Relaxed surfaces of Br13Cs12 (C2/m)

Miller indices refer to the conventional cell with roughly a = 12.0 Å, b = 8.6 Å, c = 40.1 Å, beta = 91.6°. A slab's termination, or an adsorbate's site, needn't be the most stable one. Unless it was free, the lattice is the bulk crystal's, which may come from another functional.

A (42-1) slab (130 Br and 120 Cs atoms), relaxed in r2SCAN+rVV10 with the first 100 atoms held:
250
Lattice="20.8946 0 0 6.308 40.2319 0 0 0 29.876" pbc="T T F"
Br 9.392 21.244 12.549
Br 19.84 21.244 12.549
Br 4.169 24.257 12.665
Br 14.616 24.257 12.665
Br 9.394 27.276 12.781
Br 19.839 27.275 12.783
Br 14.616 30.281 12.899
Br 25.064 30.277 12.897
Br 9.376 33.32 13.04
Br 19.857 33.331 12.992
Br 13.673 0.608 13.105
Cs 5.937 3.072 13.085
Cs 16.358 3.073 13.067
Br 14.666 36.231 13.058
Br 25.058 36.283 13.14
Cs 11.122 6.138 13.169
Cs 21.628 6.137 13.21
Cs 5.927 9.132 13.306
Cs 16.375 9.132 13.306
Cs 11.153 12.156 13.424
Cs 21.597 12.156 13.422
Cs 5.928 15.167 13.539
Cs 16.375 15.167 13.539
Cs 11.151 18.183 13.656
Cs 21.599 18.183 13.656
Cs 5.928 21.196 13.772
Cs 16.376 21.196 13.773
Cs 11.152 24.212 13.889
Cs 21.599 24.212 13.889
Cs 5.93 27.222 14.007
Cs 16.374 27.222 14.004
Cs 11.152 30.247 14.122
Cs 21.6 30.247 14.123
Cs 5.899 33.242 14.219
Br 2.469 3.095 14.289
Cs 16.405 33.24 14.259
Cs 21.59 36.306 14.343
Br 13.854 38.77 14.323
Br 12.861 3.147 14.371
Br 7.67 6.048 14.436
Br 18.151 6.058 14.389
Cs 11.169 36.305 14.361
Br 2.462 9.101 14.531
Br 12.911 9.097 14.529
Br 7.688 12.103 14.645
Br 18.133 12.103 14.648
Br 2.463 15.121 14.763
Br 12.911 15.122 14.763
Br 7.687 18.134 14.88
Br 18.135 18.134 14.88
Br 12.911 21.15 14.996
Br 23.358 21.149 14.996
Br 7.688 24.162 15.113
Br 18.135 24.162 15.113
Br 12.91 27.18 15.231
Br 23.36 27.181 15.228
Br 7.687 30.186 15.347
Br 18.136 30.182 15.345
Br 12.928 33.236 15.44
Cs 9.43 2.978 15.515
Cs 19.903 2.977 15.533
Br 23.342 33.226 15.487
Br 7.737 36.136 15.505
Br 6.744 0.514 15.553
Cs 4.193 6.044 15.617
Br 18.129 36.188 15.587
Cs 14.699 6.042 15.657
Cs 9.446 9.037 15.754
Cs 19.893 9.037 15.753
Cs 4.224 12.061 15.872
Cs 14.668 12.061 15.869
Cs 9.446 15.072 15.987
Cs 19.894 15.072 15.987
Cs 4.223 18.088 16.103
Cs 14.67 18.088 16.104
Cs 9.447 21.101 16.22
Cs 19.894 21.101 16.22
Cs 4.223 24.117 16.337
Cs 14.67 24.117 16.337
Cs 9.445 27.128 16.452
Cs 19.896 27.128 16.454
Cs 14.671 30.152 16.57
Cs 25.118 30.152 16.57
Br 16.435 3 16.736
Cs 9.476 33.145 16.707
Cs 19.865 33.147 16.666
Br 5.932 3.053 16.818
Br 11.222 5.963 16.836
Cs 14.661 36.211 16.791
Cs 25.134 36.211 16.809
Br 6.925 38.675 16.771
Br 21.636 5.953 16.884
Br 5.982 9.003 16.977
Br 16.428 9.006 16.979
Br 11.204 12.008 17.095
Br 21.654 12.008 17.093
Br 5.982 15.027 17.211
Br 16.429 15.027 17.211
Br 11.206 18.039 17.327
Br 21.653 18.039 17.327
Cs 14.619 6.302 8.412
Cs 9.367 9.309 8.57
Cs 4.2 12.412 8.638
Cs 19.867 15.355 8.781
Cs 14.623 18.356 8.896
Cs 9.402 21.394 9.025
Cs 19.453 2.089 9.057
Cs 4.181 24.417 9.145
Br 6.282 38.718 9.053
Br 11.275 6.461 9.335
Cs 19.826 27.416 9.262
Br 16.225 3.33 9.435
Cs 14.517 30.419 9.359
Br 5.845 3.195 9.534
Br 16.221 9.191 9.524
Br 5.978 9.522 9.463
Br 21.707 12.463 9.573
Br 11.049 12.152 9.669
Br 16.474 15.468 9.68
Cs 9.225 34.284 9.736
Br 5.995 36.219 9.661
Br 20.993 5.101 9.762
Br 5.852 15.199 9.808
Br 11.231 18.496 9.807
Br 21.516 18.172 9.91
Br 6.007 21.513 9.93
Br 16.278 21.174 10.012
Br 11.062 24.209 10.131
Br 21.676 24.521 10.052
Br 16.428 27.542 10.173
Br 11.127 30.792 10.23
Br 5.847 27.232 10.251
Br 5.73 33.741 10.295
Br 21.493 30.22 10.37
Br 16.186 33.213 10.474
Cs 7.519 5.989 10.596
Br 21.362 36.29 10.569
Cs 2.746 3.104 10.714
Cs 12.549 3.182 10.705
Cs 18.013 6.456 10.78
Cs 2.416 9.149 10.794
Cs 18 12.085 10.839
Cs 24.03 38.519 10.757
Cs 12.946 9.397 10.95
Cs 12.783 15.073 10.952
Cs 7.757 12.41 11.061
Cs 7.573 18.113 11.085
Cs 2.537 15.422 11.181
Cs 23.223 21.113 11.183
Br 9.986 37.198 11.216
Cs 18.186 18.399 11.28
Cs 17.987 24.113 11.284
Cs 12.963 21.416 11.396
Cs 12.776 27.128 11.416
Cs 7.739 24.44 11.513
Cs 7.68 30.134 11.491
Cs 23.147 33.23 11.544
Cs 23.411 27.454 11.62
Cs 18.17 30.49 11.724
Cs 17.921 36.096 11.721
Cs 12.89 33.465 11.9
Br 20.606 38.756 11.878
Br 9.39 3.286 11.984
Br 14.579 6.127 11.972
Br 4.12 6.241 11.995
Br 9.376 9.169 12.077
Br 19.902 9.194 12.082
Br 4.156 12.169 12.175
Br 14.668 12.239 12.265
Br 19.837 15.16 12.295
Br 19.326 1.108 12.39
Br 9.441 15.262 12.385
Br 14.605 18.17 12.41
Br 4.214 18.276 12.503
Cs 7.101 38.385 12.772
Cs 13.497 0.899 17.104
Br 16.384 21.007 17.373
Br 5.993 21.113 17.466
Br 11.157 24.022 17.491
Br 22.167 38.176 17.486
Br 21.656 24.123 17.581
Br 5.93 27.045 17.611
Br 16.443 27.115 17.701
Br 11.222 30.115 17.799
Br 21.591 30.089 17.794
Br 16.478 33.043 17.881
Br 6.019 33.157 17.904
Br 11.208 35.997 17.892
Br 20.887 0.528 17.998
Cs 7.708 5.819 17.976
Cs 2.677 3.187 18.155
Cs 2.429 8.794 18.152
Cs 18.346 6.053 18.332
Cs 18.082 11.829 18.256
Cs 12.918 9.149 18.385
Cs 12.859 14.843 18.363
Cs 7.822 12.156 18.46
Cs 7.635 17.868 18.48
Cs 2.612 15.17 18.592
Cs 23.307 20.885 18.596
Br 10.612 2.086 18.66
Cs 18.269 18.17 18.693
Cs 18.061 23.862 18.695
Cs 13.026 21.171 18.791
Cs 12.841 26.873 18.815
Cs 7.815 24.21 18.924
Cs 7.652 29.886 18.926
Cs 23.493 27.199 19.037
Cs 17.463 0.764 19.119
Cs 18.182 30.135 19.082
Cs 23.48 32.828 19.096
Cs 8.049 36.102 19.171
Cs 17.852 36.18 19.162
Br 20.131 2.993 19.307
Cs 13.079 33.295 19.28
Br 4.412 6.071 19.402
Br 20 9.063 19.506
Br 14.869 5.542 19.581
Br 9.471 8.492 19.646
Br 14.751 12.052 19.625
Br 4.17 11.741 19.703
Br 9.536 15.075 19.745
Br 19.817 14.763 19.824
Br 14.592 17.77 19.946
Br 4.32 18.11 19.864
Br 19.977 21.111 19.966
Cs 11.374 4.999 20.14
Br 9.367 20.788 20.069
Br 14.747 24.084 20.068
Br 20.499 34.182 20.114
Br 14.603 3.065 20.215
Br 4.124 23.815 20.196
Br 9.549 27.132 20.207
Br 19.786 26.82 20.303
Br 14.753 36.088 20.342
Br 14.621 29.761 20.413
Br 25.272 30.092 20.352
Br 25.267 35.954 20.441
Cs 6.081 8.865 20.517
Br 9.323 32.823 20.541
Cs 21.666 11.868 20.614
Cs 16.417 14.867 20.731
Br 14.316 0.565 20.823
Cs 22.04 37.195 20.819
Cs 11.196 17.89 20.851
Cs 5.975 20.927 20.979
Cs 21.625 23.929 21.095
Cs 16.398 26.872 21.238
Cs 11.231 29.974 21.306
Cs 5.979 32.982 21.464

A (31-3) slab (78 Br and 72 Cs atoms), relaxed in r2SCAN+rVV10 with the first 58 atoms held:
150
Lattice="14.1789 0 0 4.5682 41.3892 0 0 0 26.739" pbc="T T F"
Br 6.801 24.981 11.377
Cs 13.891 24.983 11.378
Cs 8.746 21.837 11.537
Br 15.835 21.838 11.537
Cs 3.6 18.694 11.696
Br 10.69 18.693 11.696
Br 5.544 15.55 11.856
Cs 12.634 15.547 11.855
Cs 7.487 12.406 12.015
Br 14.579 12.401 12.013
Cs 2.344 9.252 12.172
Br 9.432 9.268 12.177
Br 4.3 6.101 12.303
Cs 11.345 6.131 12.321
Cs 6.244 2.93 12.495
Br 17.087 37.099 12.496
Cs 10.019 37.168 12.504
Br 12.641 39.7 12.511
Br 13.285 3.036 12.589
Cs 4.824 33.978 12.635
Br 11.959 34.021 12.634
Br 6.801 30.837 12.812
Cs 13.891 30.85 12.814
Cs 8.744 27.696 12.97
Br 15.836 27.702 12.97
Cs 3.6 24.554 13.131
Br 10.69 24.552 13.13
Br 5.545 21.409 13.29
Cs 12.634 21.408 13.29
Cs 7.489 18.264 13.449
Br 14.578 18.263 13.449
Cs 2.344 15.118 13.608
Br 9.433 15.12 13.609
Br 4.287 11.971 13.769
Cs 11.379 11.977 13.769
Cs 6.232 8.823 13.925
Br 13.322 8.836 13.927
Cs 1.12 5.694 14.103
Br 8.164 5.651 14.105
Br 6.838 36.637 14.15
Cs 10.104 2.504 14.235
Br 3.036 2.574 14.243
Cs 13.879 36.742 14.244
Br 12.05 41.361 14.228
Cs 8.778 33.542 14.418
Br 15.823 33.571 14.436
Cs 3.6 30.42 14.567
Br 10.691 30.404 14.562
Br 5.544 27.271 14.726
Cs 12.636 27.266 14.724
Cs 7.489 24.125 14.884
Br 14.579 24.123 14.883
Cs 2.344 20.979 15.043
Br 9.433 20.98 15.043
Br 4.288 17.834 15.202
Cs 11.377 17.835 15.202
Cs 6.232 14.689 15.361
Br 13.322 14.691 15.362
Br 3.079 19.568 8.22
Cs 10.189 19.536 8.282
Cs 4.85 16.592 8.398
Br 11.958 16.556 8.364
Br 6.751 13.445 8.497
Cs 13.835 13.467 8.54
Br 1.545 10.33 8.654
Cs 8.622 10.356 8.677
Cs 12.113 4.152 8.848
Cs 3.434 7.247 8.798
Br 10.539 7.264 8.756
Br 5.186 4.181 8.977
Br 4.017 35.053 9.108
Br 4.575 40.814 9.051
Cs 11.061 35.02 9.152
Br 9.239 37.962 9.209
Br 13.096 31.882 9.279
Cs 6.007 31.957 9.314
Cs 16.279 38.17 9.326
Br 7.945 28.833 9.419
Cs 15.028 28.821 9.449
Cs 4.474 22.487 9.576
Br 11.636 22.485 9.573
Cs 9.797 25.745 9.607
Br 16.907 25.707 9.58
Br 7.022 19.141 9.787
Cs 14.156 19.145 9.784
Cs 8.86 15.824 10.087
Br 1.759 15.865 10.075
Cs 3.708 12.703 10.244
Br 10.787 12.714 10.235
Cs 12.733 9.546 10.413
Br 5.618 9.581 10.401
Br 14.574 6.287 10.506
Cs 7.53 6.361 10.521
Cs 6.145 37.491 10.492
Br 13.236 37.38 10.693
Br 13.664 1.156 10.815
Cs 2.441 3.317 10.839
Br 9.48 3.375 10.879
Cs 15.214 34.234 10.898
Br 17.183 31.171 11.031
Br 8.04 34.35 11.001
Cs 10.094 31.17 11.061
Cs 4.926 28.016 11.192
Br 11.994 28.053 11.176
Cs 15.197 11.656 15.547
Br 8.129 11.62 15.563
Br 12.083 5.323 15.738
Br 2.94 8.502 15.708
Cs 10.029 8.503 15.678
Cs 4.909 5.438 15.841
Br 10.643 36.298 15.859
Cs 17.682 36.355 15.9
Br 6.459 38.517 15.924
Br 6.887 2.292 16.046
Cs 13.978 2.181 16.247
Cs 12.593 33.311 16.218
Br 5.549 33.385 16.233
Cs 7.39 30.127 16.326
Br 14.505 30.092 16.338
Br 9.336 26.959 16.504
Cs 16.415 26.969 16.495
Br 4.185 23.807 16.664
Cs 11.263 23.848 16.652
Cs 5.967 20.527 16.955
Br 13.101 20.531 16.952
Cs 10.326 13.928 17.132
Br 3.216 13.966 17.159
Br 8.487 17.187 17.166
Cs 15.649 17.186 17.163
Br 12.178 10.839 17.32
Cs 5.095 10.851 17.29
Cs 3.844 1.502 17.413
Cs 14.116 7.716 17.425
Br 10.884 1.711 17.53
Br 7.027 7.79 17.46
Br 1.927 4.619 17.63
Cs 9.062 4.652 17.587
Br 5.938 40.248 17.688
Br 14.937 35.492 17.762
Cs 16.689 32.426 17.941
Cs 8.01 35.521 17.891
Br 9.584 32.408 17.983
Br 4.399 29.342 18.085
Cs 11.501 29.316 18.062
Cs 6.288 26.206 18.199
Br 13.372 26.227 18.242
Cs 15.273 23.081 18.341
Br 8.165 23.117 18.375
Br 2.865 20.105 18.519
Cs 9.934 20.137 18.457

A (221) slab (78 Br and 72 Cs atoms), relaxed in r2SCAN+rVV10 with the first 58 atoms held:
150
Lattice="7.349 0 0 3.2368 80.8239 0 0 0 26.8227" pbc="T T F"
Br 3.189 35.644 11.705
Cs 6.807 35.774 11.658
Br 4.728 76.116 11.654
Cs 8.407 76.183 11.684
Cs 1.868 20.553 11.859
Br 5.542 20.554 11.859
Cs 3.486 60.965 11.859
Br 7.161 60.966 11.859
Cs 4.312 5.388 12.027
Br 2.211 45.757 12.034
Br 0.64 5.35 12.069
Cs 5.889 45.794 12.084
Cs 1.869 26.553 12.472
Br 5.544 26.559 12.475
Cs 3.485 66.965 12.475
Br 7.16 66.97 12.473
Br 0.615 11.371 12.667
Cs 4.29 11.376 12.671
Br 2.236 51.783 12.669
Cs 5.911 51.789 12.667
Cs 1.847 32.542 13.115
Br 5.519 32.579 13.073
Cs 3.507 72.959 13.058
Br 7.185 72.996 13.108
Cs 4.292 17.376 13.283
Br 7.966 17.375 13.283
Cs 5.91 57.788 13.284
Br 9.584 57.787 13.283
Br 2.97 2.286 13.437
Cs 6.701 2.155 13.484
Br 4.668 42.637 13.488
Cs 8.338 42.57 13.459
Cs 4.292 23.378 13.898
Br 7.966 23.376 13.898
Cs 5.91 63.79 13.898
Br 9.585 63.788 13.898
Br 7.361 80.453 13.999
Br 3.041 8.201 14.095
Cs 6.715 8.189 14.092
Br 4.658 48.617 14.094
Cs 8.333 48.6 14.093
Cs 4.292 29.386 14.513
Br 7.968 29.37 14.513
Cs 5.91 69.798 14.514
Br 9.584 69.786 14.512
Br 8.501 78.358 14.607
Br 3.041 14.199 14.708
Cs 6.715 14.196 14.708
Br 4.659 54.61 14.708
Cs 8.334 54.608 14.708
Br 7.958 35.35 15.118
Cs 4.288 35.417 15.148
Cs 5.925 75.831 15.122
Br 9.656 75.701 15.169
Br 3.041 20.2 15.323
Cs 6.716 20.199 15.323
Br 4.66 60.612 15.323
Cs 8.334 60.611 15.323
Cs 1.841 36.091 8.231
Br 5.51 36.018 8.26
Cs 3.96 20.868 8.398
Br 7.66 20.884 8.369
Cs 5.578 61.282 8.396
Br 9.279 61.295 8.369
Br 2.85 5.666 8.587
Cs 6.514 5.66 8.632
Br 4.477 46.087 8.622
Cs 8.146 46.205 8.582
Br 7.771 26.916 9.014
Br 9.382 67.327 9.023
Cs 4.079 26.9 9.054
Cs 5.687 67.322 9.055
Br 2.842 11.721 9.211
Cs 6.497 11.724 9.249
Br 4.458 52.138 9.207
Cs 8.115 52.152 9.247
Cs 4.452 32.903 9.613
Cs 5.595 73.389 9.628
Br 9.282 73.384 9.622
Br 8.123 32.963 9.665
Br 3.076 17.746 9.823
Br 4.695 58.158 9.823
Cs 6.754 17.772 9.862
Br 7.314 43.102 9.917
Cs 8.373 58.187 9.861
Cs 2.144 2.518 9.976
Br 5.79 2.519 10.017
Cs 3.729 42.891 10.044
Br 3.225 23.72 10.396
Cs 6.922 23.724 10.412
Br 4.843 64.135 10.396
Cs 8.54 64.138 10.409
Br 8.405 40.409 10.516
Cs 2.017 8.535 10.612
Br 5.672 8.537 10.589
Cs 3.635 48.957 10.617
Br 7.281 48.979 10.608
Br 3.306 29.73 11.021
Cs 7.012 29.744 11.029
Br 4.853 70.167 11.013
Cs 8.543 70.178 11.021
Br 2.113 38.269 11.128
Cs 2.048 14.554 11.225
Br 5.697 14.556 11.217
Cs 3.667 54.968 11.226
Br 7.315 54.971 11.22
Br 5.23 4.985 15.531
Cs 3.223 45.461 15.497
Cs 1.526 5.023 15.586
Br 6.911 45.39 15.572
Br 2.929 26.199 15.97
Cs 6.581 26.19 15.957
Br 4.564 66.623 15.987
Cs 8.217 66.614 15.965
Cs 1.659 11.038 16.157
Br 5.355 11.032 16.17
Cs 3.284 51.447 16.161
Br 6.979 51.437 16.172
Cs 6.531 32.188 16.541
Br 4.74 72.642 16.534
Cs 8.403 72.553 16.523
Br 2.872 32.243 16.611
Cs 1.868 16.986 16.703
Br 5.545 17.01 16.736
Cs 3.486 57.397 16.704
Br 7.163 57.421 16.736
Cs 5.725 42.145 16.846
Cs 4.188 1.795 16.892
Br 0.521 1.857 16.882
Br 2.001 42.371 16.935
Cs 2.159 23.009 17.33
Cs 3.781 63.424 17.329
Br 5.809 22.998 17.361
Br 7.431 63.415 17.359
Cs 4.481 7.843 17.503
Br 3.161 39.749 17.503
Cs 6.139 48.247 17.527
Br 2.439 48.258 17.543
Br 0.781 7.869 17.56
Cs 2.098 29.05 17.946
Br 5.748 29.025 17.967
Br 4.31 37.624 18.047
Cs 3.84 69.496 17.968
Br 7.482 69.46 18.005
Br 0.954 13.883 18.201
Cs 4.655 13.891 18.178
Br 2.572 54.293 18.199
Cs 6.274 54.301 18.177
Cs 1.692 35.184 18.475
Br 5.432 34.907 18.644

A (210) slab (130 Br and 120 Cs atoms), relaxed in r2SCAN+rVV10 with the first 118 atoms held:
250
Lattice="20.8946 0 0 -0.6208 40.2117 0 0 0 30.4298" pbc="T T F"
Cs 0.705 30.886 12.531
Cs 11.152 30.886 12.531
Cs 16.405 33.882 12.485
Cs 5.93 27.86 12.6
Cs 16.374 27.86 12.597
Cs 5.928 21.83 12.732
Cs 16.376 21.83 12.733
Cs 0.705 24.848 12.665
Cs 11.152 24.848 12.665
Cs 0.704 18.816 12.8
Cs 11.151 18.816 12.8
Cs 0.702 12.786 12.933
Cs 11.153 12.786 12.935
Cs 5.928 15.798 12.867
Cs 16.375 15.798 12.867
Cs 11.122 6.764 13.047
Cs 5.927 9.76 13.001
Cs 16.375 9.76 13.001
Cs 5.937 3.699 13.15
Cs 16.358 3.698 13.132
Cs 0.733 6.765 13.088
Br 13.673 1.241 13.32
Br 7.737 36.849 13.553
Br 18.129 36.906 13.631
Br 2.448 33.942 13.712
Br 12.928 33.95 13.664
Br 2.465 27.893 13.821
Br 12.91 27.893 13.824
Br 7.687 30.9 13.757
Br 18.136 30.896 13.755
Br 7.688 24.873 13.89
Br 18.135 24.873 13.89
Br 7.687 18.842 14.024
Br 18.135 18.842 14.024
Br 2.464 21.859 13.957
Br 12.911 21.859 13.957
Br 2.463 15.828 14.091
Br 12.911 15.828 14.091
Br 2.462 9.804 14.226
Br 12.911 9.8 14.224
Br 7.688 12.808 14.157
Br 18.133 12.807 14.16
Br 2.469 3.795 14.35
Br 7.67 6.751 14.317
Br 18.151 6.758 14.269
Br 12.861 3.852 14.428
Br 6.925 39.46 14.662
Cs 4.24 37.002 14.849
Cs 14.661 37.002 14.831
Cs 9.476 33.936 14.934
Cs 19.865 33.935 14.893
Cs 9.445 27.914 15.046
Cs 19.896 27.914 15.048
Cs 4.223 30.94 14.98
Cs 14.671 30.94 14.98
Cs 4.223 24.902 15.114
Cs 14.67 24.902 15.114
Cs 4.223 18.87 15.248
Cs 14.67 18.87 15.249
Cs 9.447 21.885 15.181
Cs 19.894 21.885 15.181
Cs 9.446 15.853 15.316
Cs 19.894 15.853 15.316
Cs 19.893 9.815 15.45
Cs 4.224 12.841 15.384
Cs 14.668 12.84 15.381
Cs 4.193 6.819 15.496
Cs 14.699 6.82 15.536
Cs 9.446 9.815 15.45
Cs 9.43 3.753 15.58
Cs 19.903 3.753 15.598
Br 6.744 1.295 15.768
Br 0.808 36.903 16.001
Br 5.999 34.004 16.113
Br 11.2 36.96 16.08
Br 0.758 30.954 16.206
Br 11.207 30.95 16.204
Br 16.413 33.997 16.161
Br 0.759 24.927 16.339
Br 11.206 24.927 16.339
Br 5.981 27.947 16.273
Br 16.431 27.947 16.27
Br 5.982 21.913 16.406
Br 16.429 21.913 16.406
Br 5.982 15.882 16.54
Br 16.429 15.882 16.54
Br 0.758 18.896 16.473
Br 11.206 18.896 16.473
Br 0.759 12.862 16.606
Br 11.204 12.862 16.609
Br 11.222 6.813 16.718
Br 5.982 9.855 16.673
Br 16.428 9.859 16.675
Br 16.435 3.849 16.798
Br 0.741 6.805 16.766
Br 5.932 3.906 16.877
Br -0.004 39.514 17.11
Cs 12.936 33.99 17.342
Cs 7.732 37.056 17.28
Cs 18.206 37.057 17.298
Cs 7.742 30.994 17.429
Cs 18.189 30.994 17.429
Cs 2.547 33.991 17.383
Cs 2.516 27.969 17.495
Cs 12.967 27.969 17.497
Cs 2.518 21.939 17.63
Cs 12.965 21.939 17.63
Cs 7.742 24.956 17.563
Cs 18.189 24.956 17.563
Cs 7.741 18.924 17.697
Cs 18.188 18.924 17.697
Cs 7.739 12.895 17.83
Cs 18.19 12.895 17.833
Cs 2.517 15.907 17.764
Cs 12.965 15.907 17.764
Cs 18.159 6.873 17.944
Cs 2.518 9.869 17.899
Cs 12.964 9.869 17.898
Cs 14.578 6.657 8.294
Br 5.922 27.789 9.002
Br 0.661 31.062 9.018
Cs 19.559 2.646 9.121
Br 16.377 21.748 9.131
Br 11.179 24.787 9.07
Br 0.704 18.736 9.21
Br 11.344 6.636 9.349
Br 16.193 9.617 9.288
Br 11.149 12.781 9.31
Br 5.925 15.72 9.281
Br 20.199 38.912 9.288
Br 16.32 3.785 9.486
Br 5.835 3.656 9.608
Br 0.206 5.767 9.66
Cs 2.595 28.193 9.917
Cs 18.282 30.737 9.937
Cs 7.802 25.024 10.015
Cs 13.014 21.995 10.091
Cs 18.005 24.576 10.149
Cs 12.77 27.655 10.091
Cs 7.514 30.689 10.052
Cs 2.235 34.133 10.138
Br 19.892 36.524 10.121
Cs 2.573 15.949 10.217
Cs 18.239 18.969 10.157
Cs 2.348 21.586 10.217
Cs 7.801 12.918 10.298
Cs 7.564 18.565 10.283
Cs 7.845 6.362 10.407
Cs 17.947 12.505 10.394
Cs 12.793 15.565 10.371
Cs 2.346 9.45 10.483
Cs 12.675 9.864 10.451
Cs 17.994 6.933 10.621
Cs 12.569 3.606 10.759
Cs 2.744 3.665 10.776
Br 19.639 34.092 11.029
Br 14.808 30.636 11.097
Br 14.505 36.739 11.123
Cs 17.119 39.053 11.129
Br 19.77 27.686 11.179
Br 9.258 33.604 11.187
Br 4.092 24.658 11.293
Br 4.209 31.071 11.333
Br 14.565 18.638 11.44
Br 9.333 21.644 11.359
Br 9.479 27.934 11.413
Br 4.013 12.533 11.477
Br 19.738 15.561 11.455
Br 19.927 21.912 11.536
Br 14.709 24.94 11.467
Br 3.177 37.199 11.496
Br 4.252 18.897 11.605
Br 9.256 9.745 11.748
Br 19.923 9.812 11.703
Br 14.71 12.842 11.733
Br 9.48 15.896 11.675
Br 4.185 6.846 11.8
Br 14.629 6.683 11.9
Br 9.423 3.729 12.09
Cs 10.981 36.577 12.154
Br 13.692 39.295 12.237
Br 19.428 1.767 12.471
Cs 5.899 34.09 12.471
Cs 0.348 38.683 12.933
Cs 13.321 2.072 17.497
Cs 7.77 6.664 17.958
Br 15.135 38.988 17.959
Br -0.023 1.46 18.193
Cs 2.688 4.177 18.276
Br 4.246 37.026 18.34
Br 19.935 34.071 18.53
Br 9.484 33.909 18.63
Br 19.854 27.913 18.697
Br 14.641 30.943 18.727
Br 4.414 31.01 18.682
Br 9.417 21.858 18.825
Br 4.189 24.859 18.755
Br 10.492 3.556 18.934
Br 14.637 18.843 18.893
Br 4.19 12.821 19.016
Br 19.855 15.815 18.962
Br 19.999 22.117 18.99
Br 14.826 25.194 18.975
Br 9.656 28.222 18.953
Br 9.46 9.684 19.096
Br 9.577 16.097 19.137
Br 4.336 19.111 19.071
Br 4.412 7.151 19.243
Cs 17.445 1.702 19.301
Br 20.059 4.016 19.307
Br 19.756 10.119 19.333
Br 14.794 13.069 19.251
Br 14.925 6.663 19.401
Cs 1.1 37.149 19.671
Cs 10.925 37.089 19.653
Cs 16.57 33.822 19.809
Cs 11.323 31.305 19.947
Cs 16.617 28.25 20.036
Cs 0.995 30.891 19.979
Cs 5.824 34.393 20.023
Cs 6.106 22.19 20.147
Cs 0.876 25.19 20.059
Cs 5.869 27.837 20.131
Cs 11.321 19.169 20.213
Cs 11.097 24.806 20.213
Br 14.672 4.231 20.309
Cs 11.435 6.622 20.292
Cs 0.899 13.1 20.339
Cs 16.559 16.179 20.28
Cs 0.655 18.759 20.339
Cs 16.325 21.786 20.273
Cs 6.156 10.066 20.378
Cs 5.867 15.731 20.415
Cs 16.282 10.018 20.493
Cs 11.074 12.561 20.513
Br 13.463 34.988 20.77
Br 7.834 37.098 20.822
Br 18.244 36.97 20.943
Br 14.364 1.843 21.141
Br 7.744 25.035 21.148
Br 2.52 27.974 21.12
Br 18.371 31.137 21.142
Br 2.325 34.119 21.081
Br 12.965 22.019 21.22
Br 18.187 19.007 21.299
Cs 15.004 38.108 21.309
Br 13.008 9.693 21.412
Br 7.747 12.966 21.428
Br 2.491 15.968 21.36
Cs 19.986 34.098 22.136
